Relaxed structures: I4/mmm WSi2(101) on R-3m Sr3P2O8(01-15)

8 cells of WSi2(101) on 2 of Sr3P2O8(01-15), with [12-1] along [12-3-1]; the film is strained by +1.7% and −0.8% in the plane and −0.1% along its normal. The learned potential PET-MAD placed the film on the substrate, for up to three pairs of terminations. DFT then relaxed up to 6 Å on each side of the interface, with the rest of the substrate held and the rest of the film rigid, and the same atoms of each slab alone.

The interface (96 O, 24 P, 64 Si, 36 Sr and 32 W atoms), relaxed in r2SCAN+rVV10:
252
Lattice="2.6816 10.1603 0 -10.7265 0 0 0 0 43.2" pbc="T T F"
O -10.069 1.294 6.736
O -4.706 1.294 6.736
O -9.434 4.692 6.916
O -4.071 4.692 6.916
O -6.655 4.533 7.093
O -1.292 4.533 7.093
O -7.89 9.043 7.45
O -2.527 9.043 7.45
Sr -8.223 2.712 7.78
Sr -2.859 2.712 7.78
P -5.326 4.829 7.771
P 0.038 4.829 7.771
P -10.517 0.393 7.863
P -5.154 0.393 7.863
Sr -7.989 6.476 7.979
Sr -2.626 6.476 7.979
Sr -5.269 8.857 8.046
Sr 0.094 8.857 8.046
O -5.369 6.356 8.203
O -0.005 6.356 8.203
O -6.545 0.771 8.466
O -1.182 0.771 8.466
O -9.435 0.576 8.993
O -4.071 0.576 8.993
O -5.163 3.96 9.048
O 0.2 3.96 9.048
O -7.94 5.112 9.935
O -2.577 5.112 9.935
O -3.899 8.078 9.946
O 1.465 8.078 9.946
O -6.724 8.077 10.026
O -1.361 8.077 10.026
O -7.975 2.619 10.399
O -2.611 2.619 10.399
Sr -5.334 2.199 10.734
Sr 0.029 2.199 10.734
P -8.016 8.289 10.84
P -2.653 8.289 10.84
Sr -5.325 6.106 10.871
Sr 0.038 6.106 10.871
P -7.982 4.043 11.026
P -2.618 4.043 11.026
Sr -8.047 0.021 11.107
Sr -2.684 0.021 11.107
O -8.067 9.745 11.374
O -2.704 9.745 11.374
O -9.253 4.218 11.89
O -6.732 4.205 11.923
O -3.889 4.218 11.89
O -1.368 4.205 11.923
O -8.045 7.293 11.999
O -2.682 7.293 11.999
O -5.363 8.576 12.879
O 0 8.576 12.879
O -9.303 1.449 12.971
O -6.787 1.449 12.971
O -3.939 1.449 12.971
O -1.424 1.449 12.971
O -5.363 6.139 13.504
O 0 6.139 13.504
P -8.045 1.661 13.842
P -2.682 1.661 13.842
Sr -8.045 5.716 13.853
Sr -2.682 5.716 13.853
Sr -8.045 9.704 13.943
Sr -2.682 9.704 13.943
Sr -5.363 3.531 14.033
Sr 0 3.531 14.033
P -5.363 7.586 14.044
P 0 7.586 14.044
O -8.045 3.109 14.382
O -2.682 3.109 14.382
O -6.621 7.799 14.915
O -4.105 7.799 14.915
O -1.258 7.799 14.915
O 1.258 7.799 14.915
O -8.045 0.671 15.007
O -2.682 0.671 15.007
O -5.363 1.955 15.887
O 0 1.955 15.887
O -6.621 4.988 15.979
O -4.105 4.988 15.979
O -1.258 4.988 15.979
O 1.258 4.988 15.979
O -8.045 9.678 16.512
O -2.682 9.678 16.512
P -5.363 5.2 16.85
P 0 5.2 16.85
Sr -5.363 9.255 16.861
Sr 0 9.255 16.861
Sr -8.045 3.083 16.951
Sr -2.682 3.083 16.951
Sr -8.045 7.07 17.041
Sr -2.682 7.07 17.041
P -5.363 0.965 17.052
P 0 0.965 17.052
O -5.363 6.648 17.39
O 0 6.648 17.39
O -9.469 1.177 17.923
O -6.621 1.177 17.923
O -4.105 1.177 17.923
O -1.258 1.177 17.923
O -5.363 4.21 18.015
O 0 4.21 18.015
O -2.616 5.453 18.842
O -8.045 5.454 18.855
O -3.935 8.497 18.982
O -6.785 8.567 18.998
O -1.415 8.568 18.953
O 1.417 8.554 18.994
O -8.077 3.032 19.535
O -2.606 3.034 19.536
Sr -5.401 2.618 19.8
Sr -0.002 2.63 19.832
P -8.053 8.727 19.882
P -2.67 8.705 19.853
P -8.085 4.496 20.047
P -2.674 4.5 20.038
Sr -5.397 6.621 19.955
Sr -0.031 6.676 20.007
Sr -8.052 0.389 20.07
Sr -2.701 0.436 20.077
O -2.709 10.129 20.456
O 2.675 10.142 20.514
O -3.983 4.718 20.821
O -9.354 4.729 20.899
O -6.829 4.713 20.927
O -2.588 7.63 20.94
O -1.45 4.737 20.97
O -8.036 7.639 20.955
O -4.045 1.965 21.786
O -5.076 8.863 21.845
O 0.013 8.961 21.848
O -9.435 1.936 21.977
O -6.886 1.887 22.041
O -1.581 1.809 22.324
O -5.32 6.457 22.593
P -2.957 2.244 22.842
O 0.167 6.63 22.759
P -8.178 2.155 22.852
Sr -5.492 3.942 22.913
Sr -8.077 6.197 22.898
Sr -2.742 6.208 22.911
P -5.385 7.948 23.032
Sr -0.124 3.996 23.064
P -0.111 8.121 23.113
Sr -2.854 10.137 23.087
Sr -10.69 0.096 23.232
O -2.924 3.708 23.253
O -8.169 3.582 23.376
O -6.75 8.221 23.601
O -1.474 8.219 23.767
O -8.256 0.986 23.906
O -3.509 1.368 24.027
O -4.169 8.118 24.032
O 0.974 8.659 24.131
Si -8.155 0.577 25.786
Si -3.805 1.682 25.796
Si 0.523 2.942 25.948
Si -1.508 5.483 25.912
Si -3.698 8.192 25.883
Si 0.943 9.279 25.877
Si -5.89 4.272 25.968
Si -7.886 6.762 26.027
W -5.812 0.258 26.848
W -1.433 1.495 26.848
W -1.164 7.853 26.817
W -7.825 2.805 26.916
W -3.477 4.045 26.854
W 0.885 5.315 26.861
W -5.514 6.599 26.917
W -7.456 9.115 26.877
Si -3.412 0.043 27.685
Si -5.403 2.582 27.74
Si -1.059 3.838 27.724
Si -3.075 6.379 27.685
Si 1.27 7.652 27.742
Si -9.763 1.31 27.76
Si -7.433 5.118 27.783
Si -5.084 8.964 27.769
Si -7.332 1.119 28.738
Si -2.978 2.375 28.713
Si -9.368 3.667 28.75
Si -4.98 4.925 28.746
Si -0.644 6.197 28.714
Si -2.644 8.738 28.71
Si 1.702 10.002 28.716
Si -7.017 7.473 28.766
W -0.55 2.199 29.748
W -2.558 4.742 29.743
W -4.567 7.293 29.749
W -0.218 8.549 29.731
W -4.897 0.933 29.754
W -6.911 3.473 29.761
W -8.937 6.017 29.767
W -6.59 9.828 29.759
Si -2.471 0.745 30.711
Si -8.842 2.023 30.726
Si -4.476 3.288 30.717
Si -0.131 4.561 30.716
Si -6.489 5.832 30.727
Si -2.133 7.099 30.714
Si -8.512 8.377 30.726
Si -4.139 9.646 30.714
Si -0.023 0.568 31.706
Si -6.391 1.838 31.706
Si -2.034 3.108 31.706
Si -8.403 4.378 31.706
Si -4.045 5.648 31.706
Si 0.313 6.918 31.706
Si -6.056 8.188 31.706
Si -1.699 9.458 31.706
W -8.318 0.383 32.664
W -3.96 1.653 32.664
W 0.398 2.923 32.664
W -5.971 4.193 32.664
W -1.614 5.463 32.664
W -7.982 6.733 32.664
W -3.625 8.003 32.664
W 0.733 9.273 32.664
Si -5.887 0.2 33.694
Si -1.529 1.47 33.694
Si -7.898 2.74 33.694
Si -3.54 4.01 33.694
Si 0.817 5.28 33.694
Si -5.552 6.55 33.694
Si -1.194 7.82 33.694
Si -7.563 9.09 33.694
Si -3.441 0.022 34.681
Si -9.81 1.292 34.681
Si -5.452 2.562 34.681
Si -1.095 3.833 34.681
Si -7.464 5.103 34.681
Si -3.106 6.373 34.681
Si 1.252 7.643 34.681
Si -5.117 8.913 34.681
W -7.388 1.1 35.577
W -3.031 2.37 35.577
W -9.4 3.64 35.577
W -5.042 4.91 35.577
W -0.684 6.18 35.577
W -7.053 7.45 35.577
W -2.696 8.72 35.577
W 1.662 9.99 35.577
Si -4.984 0.904 36.5
Si -0.627 2.174 36.5
Si -6.995 3.444 36.5
Si -2.638 4.714 36.5
Si -9.007 5.984 36.5
Si -4.649 7.254 36.5
Si -0.291 8.524 36.5
Si -6.66 9.794 36.5

The slab of R-3m Sr3P2O8(01-15) alone (96 O, 24 P and 36 Sr atoms), relaxed in r2SCAN+rVV10:
156
Lattice="2.6816 10.1603 0 -10.7265 0 0 0 0 30.72" pbc="T T F"
O -10.069 1.294 6.65
O -4.706 1.294 6.65
O -9.434 4.692 6.83
O -4.071 4.692 6.83
O -6.655 4.533 7.007
O -1.292 4.533 7.007
O -7.89 9.043 7.364
O -2.527 9.043 7.364
Sr -8.223 2.712 7.694
Sr -2.859 2.712 7.694
P -5.326 4.829 7.685
P 0.038 4.829 7.685
P -10.517 0.393 7.777
P -5.154 0.393 7.777
Sr -7.989 6.476 7.892
Sr -2.626 6.476 7.892
Sr -5.269 8.857 7.96
Sr 0.094 8.857 7.96
O -5.369 6.356 8.117
O -0.005 6.356 8.117
O -6.545 0.771 8.38
O -1.182 0.771 8.38
O -9.435 0.576 8.907
O -4.071 0.576 8.907
O -5.163 3.96 8.962
O 0.2 3.96 8.962
O -7.94 5.112 9.849
O -2.577 5.112 9.849
O -6.724 8.077 9.94
O -3.899 8.078 9.86
O -1.361 8.077 9.94
O 1.465 8.078 9.86
O -7.975 2.619 10.313
O -2.611 2.619 10.313
Sr -5.334 2.199 10.648
Sr 0.029 2.199 10.648
Sr -5.325 6.106 10.785
Sr 0.038 6.106 10.785
P -8.016 8.289 10.754
P -2.653 8.289 10.754
P -7.982 4.043 10.94
P -2.618 4.043 10.94
Sr -8.047 0.021 11.021
Sr -2.684 0.021 11.021
O -8.067 9.745 11.288
O -2.704 9.745 11.288
O -9.253 4.218 11.803
O -6.732 4.205 11.837
O -3.889 4.218 11.803
O -1.368 4.205 11.837
O -8.045 7.293 11.913
O -2.682 7.293 11.913
O -5.363 8.576 12.793
O 0 8.576 12.793
O -9.303 1.449 12.885
O -6.787 1.449 12.885
O -3.939 1.449 12.885
O -1.424 1.449 12.885
O -5.363 6.139 13.418
O 0 6.139 13.418
P -8.045 1.661 13.756
P -2.682 1.661 13.756
Sr -8.045 5.716 13.767
Sr -2.682 5.716 13.767
Sr -5.363 3.531 13.947
Sr 0 3.531 13.947
Sr -8.045 9.704 13.857
Sr -2.682 9.704 13.857
P -5.363 7.586 13.958
P 0 7.586 13.958
O -8.045 3.109 14.296
O -2.682 3.109 14.296
O -6.621 7.799 14.829
O -4.105 7.799 14.829
O -1.258 7.799 14.829
O 1.258 7.799 14.829
O -8.045 0.671 14.921
O -2.682 0.671 14.921
O -5.363 1.955 15.801
O 0 1.955 15.801
O -6.621 4.988 15.893
O -4.105 4.988 15.893
O -1.258 4.988 15.893
O 1.258 4.988 15.893
O -8.045 9.678 16.426
O -2.682 9.678 16.426
P -5.363 5.2 16.764
P 0 5.2 16.764
Sr -5.363 9.255 16.775
Sr 0 9.255 16.775
Sr -8.045 3.083 16.865
Sr -2.682 3.083 16.865
P -5.363 0.965 16.966
P 0 0.965 16.966
Sr -8.045 7.07 16.955
Sr -2.682 7.07 16.955
O -5.363 6.648 17.304
O 0 6.648 17.304
O -9.469 1.177 17.837
O -6.621 1.177 17.837
O -4.105 1.177 17.837
O -1.258 1.177 17.837
O -5.363 4.21 17.929
O 0 4.21 17.929
O -8.084 5.44 18.751
O -2.719 5.44 18.75
O -6.739 8.568 18.884
O -3.898 8.564 18.909
O -1.375 8.568 18.884
O 1.465 8.566 18.91
O -8.072 3.016 19.438
O -2.708 3.016 19.439
Sr -5.37 2.605 19.694
Sr -0.008 2.605 19.693
P -7.992 8.732 19.775
P -2.628 8.731 19.775
P -8.033 4.482 19.941
P -2.669 4.483 19.941
Sr -5.321 6.67 19.918
Sr 0.043 6.669 19.918
Sr -8.021 0.422 20.063
Sr -2.659 0.421 20.062
O -7.981 10.152 20.408
O -2.618 10.15 20.408
O -9.276 4.699 20.841
O -6.743 4.716 20.756
O -3.912 4.701 20.84
O -1.38 4.715 20.756
O -2.598 7.65 20.857
O -7.963 7.651 20.858
O -5.186 8.818 21.74
O 0.177 8.822 21.747
O -6.754 2.039 21.811
O -1.387 2.039 21.813
O -9.232 1.857 22.326
O -3.87 1.863 22.306
O -5.375 6.424 22.591
O -0.011 6.424 22.588
Sr -5.28 3.928 22.753
Sr 0.085 3.926 22.754
Sr -7.996 6.304 22.825
Sr -2.634 6.304 22.824
P -7.841 2.222 22.935
P -2.483 2.22 22.929
P -5.333 7.955 23.022
P 0.03 7.953 23.024
Sr -2.849 10.073 23.012
Sr 2.505 10.071 23.01
O -7.89 3.732 23.346
O -2.529 3.729 23.346
O -6.659 8.243 23.707
O -1.296 8.239 23.711
O -4.075 8.1 23.866
O 1.288 8.096 23.87
O -7.406 1.318 24.063
O -2.066 1.307 24.055

The strained slab of I4/mmm WSi2(101) alone (64 Si and 32 W atoms), relaxed in r2SCAN+rVV10:
96
Lattice="2.6816 10.1603 0 -10.7265 0 0 0 0 24" pbc="T T F"
Si -8.213 0.465 6.685
Si -3.856 1.735 6.685
Si 0.502 3.005 6.685
Si -5.867 4.275 6.685
Si -1.509 5.545 6.685
Si -7.878 6.815 6.685
Si -3.521 8.085 6.685
Si 0.837 9.355 6.685
W -5.809 0.262 7.647
W -1.451 1.532 7.647
W -7.82 2.802 7.647
W -3.463 4.072 7.647
W 0.895 5.342 7.647
W -5.474 6.612 7.647
W -1.116 7.882 7.647
W -7.485 9.152 7.647
Si -3.399 0.062 8.513
Si -9.768 1.332 8.513
Si -5.41 2.602 8.513
Si -1.052 3.872 8.513
Si -7.421 5.142 8.513
Si -3.064 6.412 8.513
Si 1.294 7.682 8.513
Si -5.075 8.952 8.513
Si -7.328 1.143 9.517
Si -2.97 2.413 9.517
Si -9.339 3.683 9.517
Si -4.981 4.953 9.517
Si -0.624 6.223 9.517
Si -6.993 7.493 9.517
Si -2.635 8.763 9.517
Si 1.723 10.033 9.517
W -4.891 0.963 10.54
W -0.533 2.233 10.54
W -6.902 3.503 10.54
W -2.545 4.773 10.54
W -8.913 6.043 10.54
W -4.556 7.313 10.54
W -0.198 8.583 10.54
W -6.567 9.853 10.54
Si -2.454 0.781 11.504
Si -8.822 2.051 11.504
Si -4.465 3.321 11.504
Si -0.107 4.591 11.504
Si -6.476 5.861 11.504
Si -2.118 7.131 11.504
Si -8.487 8.401 11.504
Si -4.13 9.671 11.504
Si -0.006 0.597 12.494
Si -6.375 1.867 12.494
Si -2.017 3.137 12.494
Si -8.386 4.407 12.494
Si -4.028 5.677 12.494
Si 0.329 6.947 12.494
Si -6.04 8.217 12.494
Si -1.682 9.487 12.494
W -8.301 0.412 13.452
W -3.943 1.682 13.452
W 0.414 2.952 13.452
W -5.955 4.222 13.452
W -1.597 5.492 13.452
W -7.966 6.762 13.452
W -3.608 8.032 13.452
W 0.749 9.302 13.452
Si -5.87 0.229 14.482
Si -1.513 1.499 14.482
Si -7.881 2.769 14.482
Si -3.524 4.039 14.482
Si 0.834 5.309 14.482
Si -5.535 6.579 14.482
Si -1.177 7.849 14.482
Si -7.546 9.119 14.482
Si -3.425 0.051 15.469
Si -9.793 1.321 15.469
Si -5.436 2.591 15.469
Si -1.078 3.862 15.469
Si -7.447 5.131 15.469
Si -3.089 6.402 15.469
Si 1.268 7.672 15.469
Si -5.101 8.942 15.469
W -7.372 1.129 16.364
W -3.014 2.399 16.364
W -9.383 3.669 16.364
W -5.025 4.939 16.364
W -0.668 6.209 16.364
W -7.037 7.479 16.364
W -2.679 8.749 16.364
W 1.679 10.019 16.364
Si -4.968 0.933 17.288
Si -0.61 2.203 17.288
Si -6.979 3.473 17.288
Si -2.621 4.743 17.288
Si -8.99 6.013 17.288
Si -4.633 7.283 17.288
Si -0.275 8.553 17.288
Si -6.644 9.823 17.288
